Relaxed surfaces of SeSbTe2As (R3m)

Miller indices refer to the conventional cell with roughly a = 4.1 Å, c = 28.9 Å. A slab's termination, or an adsorbate's site, needn't be the most stable one. Unless it was free, the lattice is the bulk crystal's, which may come from another functional.

A (0001) slab (2 As, 2 Sb, 2 Se and 4 Te atoms), relaxed in r2SCAN+rVV10 with the first 4 atoms held:
10
Lattice="4.077 0 0 -2.0385 3.5308 0 0 0 31.0947" pbc="T T F"
Sb 0 0 12.154
Te 2.038 1.177 13.946
Te 0 2.354 17.149
As 0 0 18.699
Te 0 0 7.154
As 2.038 1.177 8.698
Se 0 2.354 10.352
Se 2.038 1.177 20.347
Sb 0 2.354 22.156
Te 0 0 23.942

A (11-20) slab (6 As, 6 Sb, 6 Se and 12 Te atoms), relaxed in r2SCAN+rVV10 with the first 10 atoms held:
30
Lattice="7.0615 0 0 2.3538 10.0089 0 0 0 24.4724" pbc="T T F"
Se 7.062 0.018 11.217
Sb 4.708 1.831 11.217
Te 2.354 3.623 11.217
Te 7.062 6.826 11.217
As 4.708 8.377 11.217
Se 3.531 0.018 13.255
Sb 1.177 1.831 13.255
Te 5.885 3.623 13.255
Te 3.531 6.826 13.255
As 8.238 8.377 13.255
Te 2.218 3.335 6.865
Sb 4.547 1.746 6.972
Se 2.488 9.934 7.141
Te 7.419 6.706 7.155
As 5.262 8.177 7.249
As 8.663 8.417 8.835
Se 6.072 9.958 8.769
Te 5.797 3.438 8.914
Sb 1.103 1.73 8.953
Te 3.832 6.806 9.079
Te 7.363 6.806 15.393
Sb 4.634 1.73 15.52
Te 2.266 3.438 15.558
As 5.132 8.417 15.638
Se 2.541 9.958 15.703
As 8.793 8.177 17.223
Te 3.888 6.706 17.317
Se 6.018 9.934 17.332
Sb 1.016 1.746 17.5
Te 5.749 3.335 17.607

A (0 1 -1 11) slab (6 As, 6 Sb, 6 Se and 12 Te atoms), relaxed in r2SCAN+rVV10 with the first 12 atoms held:
30
Lattice="4.077 0 0 2.0385 16.364 0 0 0 27.5827" pbc="T T F"
Te 2.038 14.953 11.459
Te 2.038 9.269 11.804
As 2.038 0.468 11.966
Se 4.077 2.409 12.552
Sb 2.038 4.448 13.266
Te 4.077 12.159 13.619
Te 4.077 6.476 13.964
As 2.038 14.039 14.125
Se 4.077 15.979 14.712
Sb 4.077 1.655 15.426
Te 2.038 9.366 15.778
Te 2.038 3.682 16.124
Te 4.077 4.036 7.172
As 2.038 5.984 7.924
Se 4.077 7.854 8.284
Sb 2.038 10.274 9.087
Te 2.038 1.216 9.26
Te 4.077 12.206 9.489
As 4.077 3.076 9.651
Se 2.038 5.163 10.234
Sb 4.077 7.279 10.999
As 4.077 11.134 16.557
Se 2.038 13.114 17.204
Sb 4.077 15.332 17.74
Te 4.077 6.457 17.829
As 2.038 8.19 18.19
Te 4.077 0.995 18.327
Se 4.077 10.399 18.968
Sb 2.038 12.34 19.707
Te 4.077 14.452 20.456

A (01-18) slab (6 As, 6 Sb, 6 Se and 12 Te atoms), relaxed in r2SCAN+rVV10 with the first 10 atoms held:
30
Lattice="4.077 0 0 0 13.7415 0 0 0 28.3728" pbc="T T F"
Te 0 0.134 12.283
As 2.038 2.069 12.489
Se 0 4.078 12.762
Sb 2.038 6.205 13.147
Te 0 8.316 13.518
Te 2.038 11.456 14.855
As 0 13.392 15.06
Se 2.038 1.659 15.334
Sb 0 3.785 15.719
Te 2.038 5.897 16.089
Te 0 4.717 7.192
As 2.038 6.725 7.589
Se 0 8.705 7.628
Sb 2.038 11.239 7.892
Te 0 13.223 8.042
Te 2.038 2.334 9.694
As 0 4.228 9.828
Se 2.038 6.375 9.997
Sb 0 8.617 10.34
Te 2.038 10.726 10.707
Te 0 8.961 17.415
As 2.038 10.828 17.931
Se 0 12.894 18.244
Sb 2.038 1.425 18.394
Te 0 3.519 18.681
Te 2.038 6.428 19.902
As 0 8.204 19.976
Se 2.038 10.491 20.413
Sb 0 12.553 20.835
Te 2.038 1.006 21.228
